Relaxed structures from a DFT study of these cases:
- an O vacancy with added NH near the interface of amorphous HfO2 on amorphous In2O3
- an O vacancy near the interface of amorphous HfO2 on amorphous In2O3

They can include metastable forms and reference structures, such as a clean host or a free molecule. Learned potentials proposed many of the starting structures, and made any amorphous part.

A periodic cell (HHf40In52NO157, charge +2), relaxed in r2SCAN:
251
Lattice="11 0 0 0 11 0 0 0 26.2338" pbc="T T T"
O 10.867 9.478 0.003
Hf 7.706 8.127 0.213
Hf 5.598 5.452 0.324
O 9.516 7.14 0.267
O 5.823 9.452 0.261
O 10.974 4.563 0.406
In 1.809 5.669 0.529
O 3.9 6.417 0.5
In 9.816 0.218 0.644
O 1.04 0.816 0.573
O 7.707 0.872 0.752
O 2.698 3.664 0.993
O 2.772 9.655 1.118
In 5.699 0.323 1.394
In 0.737 2.894 1.412
In 4.29 8.259 1.383
O 3.754 1.256 1.594
O 6.496 7.151 1.625
O 8.65 9.332 1.664
O 9.88 1.979 1.907
In 10.719 8.289 1.878
In 7.891 2.83 2.038
O 5.558 4.577 2.104
O 1.512 7.202 2.051
In 2.097 0.129 2.452
O 6.064 1.989 2.661
In 4.164 3.046 2.7
O 0.958 4.711 2.915
O 0.179 10.145 3.051
O 8.168 4.644 3.165
O 5.583 10.134 3.236
O 1.332 1.923 3.294
In 7.466 9.174 3.324
O 4.268 7.427 3.377
In 6.348 5.97 3.462
In 10.107 5.315 3.614
O 10.04 7.432 3.745
In 2.331 6.386 3.763
In 10.264 1.422 3.938
O 8.216 1.921 4.089
O 3.467 4.484 4.17
O 7.15 7.56 4.48
O 2.647 10.517 4.508
In 6.294 0.915 4.584
O 4.302 1.971 4.669
In 1.547 3.562 4.658
O 10.386 3.403 4.837
In 4.197 9.007 4.813
In 0.749 9.524 5.003
O 7.83 10.38 4.971
O 2.208 7.993 5.244
In 8.154 3.632 5.339
O 6.305 5.022 5.42
O 1.246 5.544 5.573
In 8.927 7.492 5.637
O 10.696 0.425 5.702
O 9.163 5.463 5.678
In 4.725 3.68 5.838
In 3.162 0.834 6.14
O 6.641 2.401 6.219
O 5.062 10.68 6.174
O 1.81 2.499 6.421
O 10.341 8.851 6.48
O 4.573 7.886 6.608
In 8.98 10.533 6.647
In 10.715 4.817 6.943
In 2.55 6.687 6.966
In 5.943 6.309 7.159
O 7.538 7.846 7.171
O 4.105 5.169 7.257
In 0.313 1.541 7.544
O 4.17 2.315 7.541
O 9.678 3.009 7.536
O 1.851 10.864 7.636
In 5.729 9.32 7.781
In 5.99 1.374 7.899
O 7.392 10.763 8.062
O 1.495 4.942 8.159
O 10.023 6.363 8.241
O 10.11 10.992 8.431
In 2.993 3.651 8.618
O 7.252 5.098 8.64
O 1.651 7.646 8.58
In 0.368 9.241 8.568
In 8.227 7.079 9.032
O 4.674 10.897 9.046
O 5.907 7.677 9.081
O 1.491 2.175 9.37
In 8.673 3.433 9.354
In 2.634 0.353 9.598
O 6.6 2.346 9.67
In 0.583 6.042 9.653
O 9.492 8.694 9.795
In 8.603 10.693 9.973
O 4.126 4.433 10.189
O 10.329 4.389 10.154
In 6.118 4.539 10.331
O 1.331 9.962 10.435
O 9.333 1.7 10.642
O 6.684 9.986 10.787
In 5.521 0.776 10.865
In 5.442 8.272 11.047
In 0.319 2.852 11.062
O 7.925 6.775 11.204
O 3.556 1.235 11.316
O 3.542 7.373 11.314
O 7.8 4.047 11.44
O 0.458 7.101 11.433
O 1.689 4.611 11.515
N 6.505 6.463 11.528
In 9.617 8.173 11.881
In 1.922 8.599 11.873
In 3.569 5.403 11.99
O 8.973 10.223 12.096
In 8.157 2.251 12.359
O 6.54 1.041 12.606
H 6.472 6.461 12.555
O 0.886 1.667 12.736
In 3.039 2.324 13.046
O 4.554 3.78 13.013
O 10.134 3.878 13.025
In 0.417 5.529 12.953
O 5.699 8.769 13.133
In 8.353 5.137 13.225
O 0.173 9.022 13.276
In 7.184 10.167 13.339
In 10.496 10.979 13.306
O 9.614 6.79 13.464
O 3.065 9.149 13.5
O 9.29 1.573 13.99
O 7.266 3.416 14.137
O 4.046 6.117 14.105
O 1.661 3.919 14.191
O 6.871 5.919 14.491
O 3.668 1.089 14.591
Hf 0.124 2.684 14.62
Hf 4.469 8.168 14.694
O 8.757 9.258 14.718
Hf 5.447 4.311 14.8
O 0.878 6.457 14.759
In 2.264 10.508 14.828
O 0.501 0.572 15.109
O 6.954 0.362 15.181
Hf 10.494 8.041 15.172
Hf 2.505 5.526 15.558
Hf 7.976 2.195 15.662
O 9.661 3.654 15.671
O 6.171 8.387 15.724
O 1.247 8.877 15.703
O 3.649 3.865 15.882
O 3.896 9.8 16.031
Hf 4.952 0.651 16.191
O 5.936 2.634 16.221
O 9.275 6.525 16.25
O 3.373 7.215 16.315
Hf 7.186 6.856 16.386
Hf 8.127 10.085 16.524
O 9.188 0.848 16.598
O 0.908 2.472 16.578
O 5.735 5.386 16.639
O 10.091 9.379 16.922
Hf 9.388 4.757 17.328
Hf 0.126 0.782 17.417
O 1.795 5.062 17.365
Hf 2.282 8.538 17.395
O 8.04 3.229 17.513
O 6.258 10.714 17.469
O 3.693 1.192 17.616
Hf 2.591 3.122 17.659
O 7.824 8.37 17.704
O 1.562 10.433 17.861
Hf 6.251 4.029 17.995
O 0.688 7.483 18.098
O 7.651 5.645 18.218
O 4.413 3.484 18.533
O 10.641 4.462 18.776
Hf 9.967 8.619 18.844
O 8.501 10.363 18.811
O 1.52 1.69 18.926
O 10.106 1.555 19.043
Hf 6.581 9.672 19.124
O 3.198 9.057 19.183
Hf 2.953 0.159 19.386
Hf 1.231 5.832 19.375
O 5.848 7.842 19.363
O 2.149 3.897 19.629
O 3.16 6.292 19.557
O 9.047 7.208 19.889
O 4.983 10.718 19.911
Hf 0.255 2.931 20.143
O 6.151 4.473 20.066
Hf 7.147 6.406 20.223
O 10.528 9.917 20.249
Hf 8.951 0.597 20.432
Hf 4.115 3.67 20.523
Hf 4.041 7.683 20.512
O 7.219 1.793 20.594
O 0.493 7.438 20.607
O 3.69 1.706 20.761
O 7.206 10.232 21.05
O 0.304 4.912 21.169
O 1.947 10.749 21.198
O 9.594 2.482 21.344
O 8.45 5.124 21.268
Hf 5.643 0.772 21.546
O 5.483 6.652 21.497
Hf 0.864 9.097 21.735
Hf 7.47 3.484 21.833
Hf 9.907 6.526 21.837
O 1.107 2.462 21.981
O 3.208 4.711 21.971
O 7.807 7.574 21.994
O 2.784 8.065 22.032
O 5.387 2.849 22.141
O 9.33 0.115 22.374
O 10.018 8.518 22.629
O 4.26 10.926 22.727
Hf 2.476 1.057 22.826
Hf 8.052 9.548 22.882
Hf 1.329 4.436 23.014
O 6.47 4.783 23.181
O 0.671 6.458 23.177
Hf 10.232 1.773 23.298
Hf 6.482 6.802 23.381
O 6.788 0.321 23.508
O 8.216 2.776 23.524
Hf 4.451 4.387 23.61
O 6.157 8.833 23.621
O 0.814 0.587 23.817
O 3.002 2.812 23.808
O 1.161 9.031 23.817
O 9.236 6.264 23.888
O 4.559 6.427 23.947
O 10.765 3.646 23.996
Hf 2.626 7.302 24
O 2.501 5.216 24.504
Hf 5.025 10.292 24.534
Hf 10.472 7.863 24.681
O 8.576 8.993 24.793
O 3.134 0.418 24.867
O 3.526 8.9 24.918
O 9.354 1.109 25.031
Hf 7.426 1.759 25.105
In 9.396 4.729 25.319
O 6.899 6.54 25.405
O 4.987 3.859 25.498
O 5.481 1.109 25.585
O 1.276 7.356 25.594
Hf 1.776 10.079 25.562
In 3.54 2.232 25.875
O 7.818 3.602 26.199

A periodic cell (HHf40In52NO157, charge +3, net moment 1 μB), relaxed in r2SCAN:
251
Lattice="11 0 0 0 11 0 0 0 26.2338" pbc="T T T"
O 10.87 9.468 0.021
Hf 7.708 8.128 0.204
Hf 5.563 5.462 0.319
O 9.514 7.158 0.312
O 5.833 9.47 0.266
O 10.953 4.54 0.459
In 1.825 5.603 0.489
In 9.782 0.187 0.614
O 1.065 0.776 0.558
O 3.867 6.418 0.576
O 7.712 0.869 0.732
O 2.693 3.627 0.984
O 2.695 9.55 1.193
In 0.74 2.794 1.264
In 5.737 0.335 1.389
In 4.354 8.284 1.387
O 3.78 1.229 1.588
O 6.473 7.203 1.654
O 8.627 9.361 1.677
O 9.89 1.944 1.861
In 10.642 8.364 1.898
In 7.924 2.856 2.022
O 5.571 4.587 2.099
O 1.454 7.188 2.089
In 2.12 0.145 2.454
O 6.102 2.007 2.645
In 4.182 3.04 2.686
O 1.069 5.051 2.87
O 8.235 4.712 3.037
O 0.188 10.204 3.073
O 1.379 2.031 3.218
O 5.6 10.167 3.247
In 7.451 9.165 3.344
In 6.481 5.933 3.432
O 4.254 7.523 3.4
In 10.118 5.387 3.56
O 10.023 7.5 3.748
In 10.306 1.444 3.881
In 2.451 6.464 3.855
O 8.268 1.996 4.092
O 3.506 4.495 4.164
O 7.148 7.554 4.514
O 2.652 10.581 4.505
In 6.344 0.953 4.561
O 4.341 1.983 4.649
O 10.465 3.484 4.643
In 1.583 3.639 4.631
In 4.227 9.079 4.847
In 0.769 9.594 5.038
O 7.858 10.414 4.96
O 2.239 8.072 5.299
O 6.405 4.986 5.39
In 8.284 3.607 5.456
O 9.23 5.508 5.641
O 1.324 5.594 5.586
O 10.7 0.501 5.681
In 8.941 7.541 5.662
In 4.794 3.69 5.813
In 3.178 0.876 6.133
O 6.697 2.381 6.224
O 5.079 10.685 6.191
O 1.824 2.586 6.425
O 10.343 8.916 6.484
O 4.611 7.893 6.638
In 8.978 10.589 6.659
In 10.766 4.979 6.969
In 2.633 6.744 7.021
In 6.025 6.316 7.078
O 4.182 5.182 7.236
O 7.542 7.869 7.195
O 9.648 3.142 7.387
In 0.312 1.607 7.508
O 4.198 2.316 7.475
O 1.853 10.908 7.608
In 5.985 1.324 7.849
In 5.71 9.308 7.851
O 1.533 5.035 8.15
O 7.393 10.741 8.109
O 10.029 6.457 8.293
O 10.104 0.133 8.402
In 2.92 3.602 8.492
O 7.258 5.134 8.579
O 1.674 7.707 8.583
In 0.37 9.301 8.567
O 4.675 10.912 9.03
In 8.237 7.183 9.099
O 5.959 7.69 9.176
O 1.462 2.174 9.349
In 8.703 3.543 9.287
In 2.625 0.359 9.601
O 6.574 2.348 9.611
In 0.647 6.094 9.691
O 9.552 8.872 9.704
In 8.627 10.839 9.992
In 5.973 4.4 10.079
O 10.395 4.407 10.054
O 3.982 4.181 10.156
O 1.359 9.96 10.442
O 9.264 1.867 10.621
In 5.491 0.847 10.825
O 6.675 10.136 10.975
In 0.363 2.903 11.081
O 7.886 7.361 11.214
In 5.708 8.147 11.18
O 7.755 4.336 11.308
O 3.661 7.381 11.294
O 3.549 1.177 11.351
O 0.503 7.165 11.444
O 1.648 4.717 11.532
N 5.792 5.827 11.79
In 9.736 8.319 11.803
In 3.595 5.355 11.945
In 2.038 8.599 11.865
O 9.037 10.343 12.065
In 8.386 2.699 12.435
O 6.646 1.303 12.539
O 0.928 1.624 12.733
In 7.761 5.937 12.811
O 10.234 3.742 12.89
In 0.261 5.544 12.953
In 2.992 2.287 13.081
O 4.504 3.695 13.076
H 6.201 1.831 13.224
O 5.877 8.641 13.206
O 0.242 9.066 13.276
In 7.247 10.211 13.274
In 10.506 0 13.364
O 9.556 6.848 13.395
O 3.167 9.098 13.527
O 9.279 1.592 14.004
O 7.14 3.365 14.132
O 1.639 3.92 14.206
O 4.039 6.073 14.158
O 3.717 1.029 14.568
Hf 0.131 2.677 14.628
O 6.827 5.932 14.64
Hf 4.528 8.113 14.749
O 8.795 9.325 14.665
Hf 5.413 4.33 14.839
O 0.815 6.44 14.752
In 2.286 10.453 14.818
O 6.916 0.359 15.101
O 0.549 0.58 15.138
Hf 10.479 8.049 15.156
Hf 2.463 5.516 15.543
O 9.66 3.662 15.636
Hf 7.974 2.22 15.656
O 1.238 8.856 15.711
O 6.212 8.41 15.815
O 3.618 3.856 15.915
O 3.897 9.768 16.068
Hf 4.942 0.639 16.216
O 5.932 2.609 16.283
O 9.263 6.554 16.278
O 3.361 7.202 16.321
Hf 7.177 6.835 16.488
Hf 8.11 10.073 16.492
O 9.167 0.832 16.579
O 0.883 2.489 16.613
O 5.707 5.364 16.732
O 10.067 9.363 16.897
Hf 9.417 4.758 17.306
Hf 0.117 0.782 17.418
O 1.777 5.073 17.375
Hf 2.281 8.534 17.407
O 8.068 3.241 17.499
O 6.286 10.729 17.457
O 3.66 1.181 17.614
Hf 2.584 3.131 17.668
O 7.85 8.379 17.763
O 1.537 10.42 17.881
Hf 6.263 3.992 18.03
O 0.682 7.494 18.136
O 7.677 5.622 18.261
O 4.415 3.446 18.561
O 10.637 4.463 18.792
Hf 9.934 8.62 18.825
O 8.503 10.382 18.811
O 1.513 1.683 18.946
O 10.098 1.556 19.043
Hf 6.587 9.678 19.123
O 3.198 9.048 19.201
Hf 2.94 0.154 19.387
Hf 1.229 5.833 19.388
O 5.859 7.841 19.386
O 2.145 3.897 19.647
O 3.167 6.275 19.585
O 9.074 7.194 19.915
O 4.986 10.737 19.892
Hf 0.249 2.928 20.142
O 6.15 4.465 20.099
Hf 7.16 6.401 20.237
O 10.516 9.89 20.259
Hf 8.956 0.587 20.432
Hf 4.104 3.666 20.534
Hf 4.045 7.675 20.526
O 7.221 1.785 20.598
O 0.528 7.41 20.664
O 3.679 1.698 20.789
O 7.201 10.219 21.056
O 0.3 4.898 21.198
O 1.946 10.734 21.207
O 9.597 2.471 21.349
O 8.451 5.12 21.297
Hf 5.638 0.768 21.536
O 5.491 6.646 21.528
Hf 0.86 9.086 21.745
Hf 7.472 3.475 21.835
Hf 9.919 6.516 21.848
O 1.105 2.45 21.996
O 3.21 4.71 22.002
O 7.819 7.568 22.012
O 2.804 8.053 22.067
O 5.39 2.839 22.156
O 9.335 0.101 22.378
O 10.029 8.503 22.657
O 4.269 10.903 22.728
Hf 2.482 1.038 22.821
Hf 8.061 9.536 22.884
Hf 1.333 4.42 23.023
O 6.481 4.762 23.213
O 0.667 6.433 23.228
Hf 10.25 1.755 23.285
Hf 6.497 6.782 23.391
O 6.796 0.305 23.512
O 8.24 2.777 23.525
Hf 4.466 4.364 23.617
O 6.176 8.811 23.655
O 0.824 0.555 23.812
O 3.018 2.787 23.819
O 1.172 8.997 23.845
O 9.229 6.252 23.921
O 10.796 3.612 24.041
O 4.576 6.399 24.006
Hf 2.64 7.283 24.018
O 2.502 5.194 24.535
Hf 5.036 10.284 24.527
Hf 10.48 7.835 24.699
O 8.595 8.995 24.809
O 3.142 0.379 24.883
O 9.366 1.099 25.02
O 3.541 8.872 24.962
Hf 7.436 1.746 25.083
In 9.395 4.683 25.305
O 6.897 6.536 25.438
O 4.98 3.855 25.522
O 5.488 1.107 25.572
O 1.286 7.336 25.64
Hf 1.789 10.037 25.569
In 3.57 2.203 25.861
O 7.827 3.578 26.187

A periodic cell (HHf40In52NO157, charge +3, net moment 1 μB), relaxed in r2SCAN:
251
Lattice="11 0 0 0 11 0 0 0 26.2338" pbc="T T T"
O 10.874 9.471 0.022
Hf 7.711 8.132 0.208
Hf 5.563 5.466 0.322
O 9.516 7.164 0.316
O 5.835 9.475 0.267
O 10.957 4.54 0.451
In 1.828 5.606 0.485
In 9.786 0.192 0.617
O 1.064 0.779 0.559
O 3.869 6.426 0.571
O 7.714 0.872 0.732
O 2.693 3.632 0.984
O 2.7 9.555 1.194
In 0.739 2.799 1.268
In 5.736 0.34 1.391
In 4.357 8.287 1.395
O 3.777 1.235 1.588
O 6.469 7.206 1.652
O 8.626 9.365 1.68
O 9.889 1.95 1.865
In 10.642 8.367 1.903
In 7.922 2.861 2.024
O 5.565 4.593 2.102
O 1.452 7.183 2.087
In 2.119 0.148 2.457
O 6.098 2.012 2.646
In 4.178 3.046 2.69
O 1.059 5.053 2.872
O 8.225 4.719 3.038
O 0.188 10.206 3.073
O 1.375 2.035 3.221
O 5.594 10.17 3.246
In 6.47 5.944 3.436
O 4.253 7.526 3.407
In 7.452 9.176 3.35
In 10.108 5.395 3.563
O 10.024 7.508 3.757
In 10.301 1.453 3.888
In 2.444 6.47 3.859
O 8.263 2.006 4.092
O 3.497 4.507 4.166
O 7.15 7.561 4.515
O 2.644 10.587 4.511
In 6.332 0.963 4.562
O 10.461 3.493 4.649
In 1.579 3.643 4.633
O 4.327 1.998 4.652
In 4.219 9.088 4.852
In 0.761 9.597 5.042
O 7.852 10.432 4.957
O 2.23 8.075 5.301
O 6.385 5.007 5.393
In 8.268 3.616 5.453
O 9.217 5.51 5.636
O 1.319 5.597 5.594
O 10.692 0.503 5.684
In 8.937 7.541 5.677
In 4.777 3.709 5.823
In 3.168 0.887 6.139
O 6.677 2.401 6.212
O 5.07 10.704 6.194
O 1.807 2.591 6.429
O 10.337 8.92 6.489
O 4.595 7.918 6.648
In 8.969 10.589 6.66
In 10.755 4.966 6.958
In 2.616 6.75 7.03
In 6.009 6.346 7.074
O 7.531 7.895 7.199
O 4.169 5.2 7.259
O 9.635 3.14 7.39
In 0.304 1.604 7.518
O 4.182 2.342 7.479
O 1.853 10.916 7.618
In 5.974 1.347 7.844
In 5.703 9.336 7.865
O 7.388 10.768 8.098
O 1.51 5.031 8.165
O 9.988 6.443 8.274
O 10.101 0.124 8.409
In 2.899 3.604 8.516
O 7.241 5.17 8.573
O 1.636 7.699 8.585
In 0.355 9.307 8.587
O 4.683 10.961 9.042
In 8.209 7.189 9.112
O 5.942 7.704 9.176
In 8.674 3.546 9.282
O 1.444 2.173 9.362
In 2.63 0.361 9.615
O 6.583 2.423 9.559
In 0.583 6.098 9.679
O 9.525 8.86 9.72
In 8.619 10.85 9.992
O 10.356 4.41 10.088
In 5.966 4.451 10.069
O 3.976 4.175 10.193
O 1.364 9.955 10.444
O 9.243 1.879 10.61
In 5.523 0.922 10.842
O 6.67 10.166 10.922
In 0.298 2.855 11.09
O 7.819 7.324 11.243
O 3.656 7.456 11.229
In 5.721 8.198 11.181
O 7.708 4.367 11.327
O 3.544 1.197 11.353
O 0.441 7.161 11.445
O 1.615 4.714 11.537
In 9.65 8.306 11.827
In 3.519 5.448 11.859
N 5.719 5.813 11.853
In 2.001 8.595 11.881
O 9.013 10.347 12.057
In 8.291 2.693 12.432
O 6.584 1.445 12.541
O 0.863 1.559 12.735
H 5.414 2.702 12.94
O 10.21 3.703 12.895
In 0.164 5.531 12.908
In 7.654 5.902 12.927
In 2.92 2.204 13.104
O 4.712 3.379 13.155
O 5.875 8.783 13.194
In 7.171 10.432 13.207
O 0.22 9.019 13.288
O 9.463 6.829 13.419
In 10.393 10.924 13.477
O 3.165 8.941 13.574
O 9.222 1.609 14.009
O 3.932 5.871 14.015
O 7.271 3.749 14.235
O 1.686 3.808 14.168
O 3.651 0.956 14.59
Hf 0.125 2.63 14.613
O 6.444 6.288 14.642
O 8.853 9.425 14.641
O 0.727 6.357 14.74
Hf 4.677 8.047 14.723
In 2.283 10.355 14.81
Hf 5.394 4.413 14.93
O 6.913 0.398 15.127
O 0.54 0.529 15.149
Hf 10.449 8.04 15.151
Hf 2.401 5.475 15.496
Hf 7.965 2.258 15.63
O 9.721 3.657 15.66
O 1.231 8.776 15.713
O 3.622 3.863 15.926
O 6.295 8.553 15.868
O 3.923 9.705 16.07
Hf 4.946 0.615 16.197
O 5.94 2.625 16.248
O 9.162 6.543 16.232
O 3.405 7.127 16.222
Hf 8.102 10.093 16.487
O 9.165 0.861 16.567
O 0.922 2.448 16.595
Hf 7.155 6.896 16.57
O 5.755 5.342 16.787
O 10.057 9.342 16.894
Hf 9.419 4.756 17.3
Hf 0.128 0.764 17.408
O 1.763 5.053 17.352
Hf 2.341 8.492 17.364
O 8.092 3.234 17.497
O 6.291 10.77 17.491
O 3.68 1.166 17.613
Hf 2.595 3.114 17.664
O 7.87 8.39 17.806
O 1.553 10.382 17.847
Hf 6.301 3.96 18.077
O 0.703 7.479 18.114
O 7.697 5.615 18.298
O 4.434 3.433 18.559
O 10.639 4.462 18.786
Hf 9.971 8.624 18.839
O 8.52 10.397 18.808
O 1.523 1.661 18.941
O 10.11 1.559 19.038
Hf 6.602 9.684 19.129
O 3.211 9.03 19.17
Hf 2.949 0.133 19.369
Hf 1.234 5.832 19.371
O 5.866 7.831 19.357
O 2.154 3.888 19.631
O 3.172 6.279 19.557
O 9.082 7.213 19.926
O 4.981 10.702 19.917
Hf 0.258 2.925 20.132
O 6.155 4.461 20.12
Hf 7.171 6.41 20.252
O 10.536 9.909 20.262
Hf 8.965 0.596 20.428
Hf 4.109 3.65 20.532
Hf 4.051 7.676 20.511
O 7.221 1.791 20.589
O 0.528 7.424 20.64
O 3.692 1.688 20.779
O 7.214 10.223 21.056
O 0.313 4.904 21.185
O 1.966 10.725 21.201
O 9.604 2.477 21.346
O 8.463 5.122 21.299
Hf 5.645 0.763 21.541
O 5.497 6.666 21.523
Hf 0.873 9.087 21.746
Hf 7.477 3.478 21.836
Hf 9.931 6.519 21.846
O 1.115 2.451 21.985
O 3.221 4.71 21.991
O 7.825 7.569 22.021
O 2.81 8.052 22.055
O 5.394 2.834 22.163
O 9.338 0.107 22.378
O 10.037 8.508 22.656
O 4.274 10.91 22.735
Hf 2.487 1.038 22.816
Hf 8.07 9.542 22.887
Hf 1.342 4.422 23.012
O 6.483 4.772 23.203
O 0.682 6.441 23.21
Hf 10.255 1.758 23.283
Hf 6.494 6.792 23.396
O 6.803 0.31 23.512
O 8.246 2.785 23.529
Hf 4.47 4.365 23.613
O 6.18 8.82 23.654
O 0.828 0.557 23.802
O 3.021 2.789 23.813
O 1.179 9 23.844
O 9.247 6.255 23.924
O 10.804 3.617 24.029
O 4.576 6.404 23.998
Hf 2.643 7.287 24.012
O 2.506 5.197 24.527
Hf 5.039 10.287 24.533
Hf 10.484 7.841 24.701
O 8.598 8.997 24.811
O 3.142 0.384 24.886
O 9.372 1.104 25.021
O 3.545 8.876 24.958
Hf 7.44 1.749 25.084
In 9.4 4.678 25.299
O 6.9 6.54 25.437
O 4.982 3.861 25.519
O 5.49 1.113 25.573
O 1.288 7.335 25.634
Hf 1.795 10.039 25.573
In 3.571 2.209 25.861
O 7.83 3.581 26.187

A periodic cell (HHf40In52NO157, charge +4), relaxed in r2SCAN:
251
Lattice="11 0 0 0 11 0 0 0 26.2338" pbc="T T T"
O 10.901 9.495 0.02
Hf 7.738 8.156 0.224
Hf 5.554 5.486 0.284
O 9.539 7.169 0.292
O 5.847 9.478 0.269
O 10.963 4.583 0.469
O 3.873 6.452 0.54
In 9.839 0.227 0.625
O 1.087 0.832 0.567
In 1.796 5.696 0.61
O 7.739 0.876 0.748
O 2.727 3.681 0.989
O 2.801 9.68 1.124
In 5.736 0.344 1.388
In 0.782 2.885 1.378
In 4.32 8.293 1.396
O 3.799 1.279 1.595
O 6.507 7.235 1.666
O 8.674 9.352 1.693
O 9.932 1.979 1.88
In 10.731 8.343 1.894
In 7.946 2.822 2
O 5.585 4.604 2.058
O 1.51 7.269 2.102
In 2.147 0.152 2.448
O 6.112 2.021 2.653
In 4.206 3.071 2.686
O 1.051 4.777 2.915
O 8.232 4.639 3.13
O 0.21 10.204 3.093
O 1.393 1.952 3.29
In 7.46 9.13 3.327
O 5.617 10.163 3.258
In 6.445 5.947 3.399
O 4.276 7.471 3.394
In 10.161 5.336 3.542
O 10.024 7.448 3.733
In 2.381 6.434 3.784
In 10.333 1.396 3.895
O 8.289 1.893 4.058
O 3.53 4.49 4.187
In 6.368 0.923 4.537
O 7.122 7.534 4.534
O 2.7 10.541 4.512
In 1.599 3.591 4.644
O 4.362 1.963 4.667
O 10.446 3.426 4.767
In 4.242 9.034 4.819
In 0.812 9.561 5.029
O 7.863 10.34 4.988
In 8.26 3.615 5.29
O 6.377 4.968 5.337
O 2.261 8.031 5.306
O 1.344 5.568 5.598
In 8.969 7.528 5.61
O 10.744 0.459 5.708
O 9.208 5.491 5.66
In 4.788 3.674 5.822
In 3.213 0.855 6.121
O 6.732 2.401 6.189
O 5.13 10.697 6.214
O 1.887 2.575 6.466
O 10.382 8.877 6.498
O 4.637 7.893 6.637
In 9.021 10.564 6.647
In 10.776 4.915 6.914
In 6.072 6.335 6.925
In 2.636 6.703 7.001
O 7.582 7.843 7.173
O 4.237 5.179 7.296
In 0.361 1.564 7.51
O 4.246 2.311 7.527
O 9.764 3.071 7.456
O 1.901 10.883 7.611
In 6.033 1.279 7.771
In 5.778 9.299 7.802
O 7.455 10.732 8.112
O 1.518 4.983 8.184
O 10.069 6.413 8.279
O 10.161 0.073 8.431
In 2.921 3.571 8.494
O 7.325 5.13 8.549
In 0.357 9.224 8.546
O 1.698 7.654 8.61
O 4.731 10.894 9.04
In 8.275 7.123 9.063
In 8.732 3.49 9.21
O 6.057 7.742 9.19
O 1.477 2.158 9.393
O 6.645 2.367 9.522
In 2.658 0.317 9.571
In 0.615 6.045 9.708
O 9.514 8.805 9.753
In 5.98 4.374 9.902
In 8.707 10.85 9.995
O 4.036 4.188 10.212
O 10.241 4.457 10.218
O 1.324 9.963 10.409
O 9.233 1.897 10.654
In 5.521 0.931 10.759
O 3.386 7.633 10.78
O 6.79 10.3 10.984
In 0.306 2.872 11.086
In 6.062 8.324 11.148
O 3.568 1.121 11.331
N 4.266 6.934 11.285
O 7.848 7.185 11.298
O 7.323 4.396 11.509
O 1.582 4.709 11.475
O 0.445 7.159 11.472
In 9.63 8.269 11.853
In 1.771 8.735 11.967
In 3.512 4.992 12.133
O 9.05 10.326 12.087
In 8.325 2.775 12.425
O 6.555 1.46 12.55
O 0.884 1.609 12.746
O 10.175 3.76 12.927
In 0.22 5.537 12.955
In 7.756 5.813 13.001
H 5.955 2.032 13.069
In 2.954 2.086 13.099
O 4.553 3.454 13.155
O 5.848 8.807 13.156
O 0.176 9.029 13.348
In 7.232 10.362 13.304
O 9.503 6.831 13.461
O 3.139 8.891 13.474
In 10.341 10.919 13.587
O 9.218 1.634 13.998
O 3.91 5.957 14.057
O 7.274 3.661 14.243
O 1.645 3.91 14.153
O 6.413 6.209 14.515
O 3.71 0.884 14.566
Hf 0.144 2.661 14.621
Hf 4.647 8.009 14.716
O 8.852 9.432 14.659
O 0.74 6.38 14.792
In 2.304 10.322 14.827
Hf 5.365 4.313 14.905
O 6.931 0.397 15.124
O 0.59 0.546 15.144
Hf 10.461 8.012 15.218
Hf 2.41 5.493 15.553
Hf 7.987 2.242 15.669
O 9.71 3.639 15.689
O 1.253 8.781 15.731
O 6.303 8.498 15.774
O 3.599 3.846 15.922
O 3.947 9.675 16.031
Hf 4.953 0.59 16.23
O 5.931 2.599 16.235
O 9.148 6.508 16.215
O 3.422 7.141 16.265
Hf 7.157 6.876 16.544
Hf 8.115 10.073 16.536
O 9.204 0.83 16.561
O 0.938 2.467 16.583
O 5.763 5.326 16.726
O 10.037 9.257 16.909
Hf 9.399 4.744 17.334
Hf 0.161 0.792 17.438
O 1.774 5.05 17.383
Hf 2.342 8.481 17.417
O 8.074 3.211 17.528
O 6.301 10.739 17.483
O 3.67 1.147 17.602
Hf 2.598 3.113 17.691
O 7.8 8.366 17.778
O 1.541 10.371 17.872
Hf 6.288 3.976 18.077
O 0.709 7.46 18.098
O 7.677 5.617 18.285
O 4.438 3.42 18.557
O 10.641 4.461 18.787
O 8.535 10.363 18.799
O 1.53 1.669 18.938
Hf 10.02 8.612 18.899
O 10.116 1.566 19.035
O 3.229 9.046 19.188
Hf 6.603 9.67 19.155
Hf 2.959 0.134 19.41
Hf 1.238 5.827 19.394
O 5.855 7.837 19.386
O 3.164 6.313 19.528
O 2.164 3.891 19.642
O 9.056 7.227 19.915
O 5 10.723 19.909
O 6.145 4.474 20.107
Hf 0.261 2.932 20.157
Hf 7.158 6.413 20.276
O 10.548 9.937 20.28
Hf 8.97 0.597 20.432
Hf 4.123 3.643 20.546
Hf 4.05 7.667 20.54
O 7.23 1.795 20.582
O 0.493 7.458 20.601
O 3.686 1.685 20.788
O 7.233 10.226 21.052
O 0.321 4.916 21.177
O 1.969 10.728 21.208
O 9.609 2.48 21.344
O 8.47 5.121 21.281
O 5.493 6.666 21.543
Hf 5.665 0.766 21.56
Hf 7.488 3.478 21.841
Hf 0.883 9.093 21.77
Hf 9.922 6.526 21.86
O 1.12 2.459 21.988
O 3.234 4.727 21.968
O 7.827 7.57 22.015
O 2.791 8.041 22.057
O 5.403 2.834 22.153
O 9.343 0.121 22.377
O 10.035 8.519 22.65
O 4.28 10.903 22.725
Hf 2.506 1.056 22.827
Hf 8.078 9.553 22.898
Hf 1.351 4.437 23.027
O 6.492 4.78 23.187
O 0.674 6.455 23.192
Hf 10.261 1.769 23.297
Hf 6.527 6.795 23.424
O 6.804 0.32 23.494
O 8.248 2.775 23.52
Hf 4.47 4.39 23.61
O 6.193 8.827 23.65
O 0.841 0.57 23.812
O 3.02 2.817 23.802
O 1.183 9.017 23.846
O 9.232 6.271 23.909
O 10.798 3.639 24.022
O 4.611 6.414 24.035
Hf 2.649 7.293 24.04
O 2.528 5.216 24.5
Hf 5.049 10.292 24.539
Hf 10.492 7.862 24.704
O 8.609 9.016 24.812
O 3.165 0.428 24.861
O 3.549 8.903 24.937
O 9.377 1.1 25.018
Hf 7.453 1.76 25.095
In 9.424 4.721 25.322
O 5.005 3.861 25.498
O 6.932 6.548 25.452
O 5.51 1.117 25.577
O 1.285 7.333 25.617
Hf 1.806 10.098 25.561
In 3.568 2.24 25.87
O 7.863 3.579 26.18
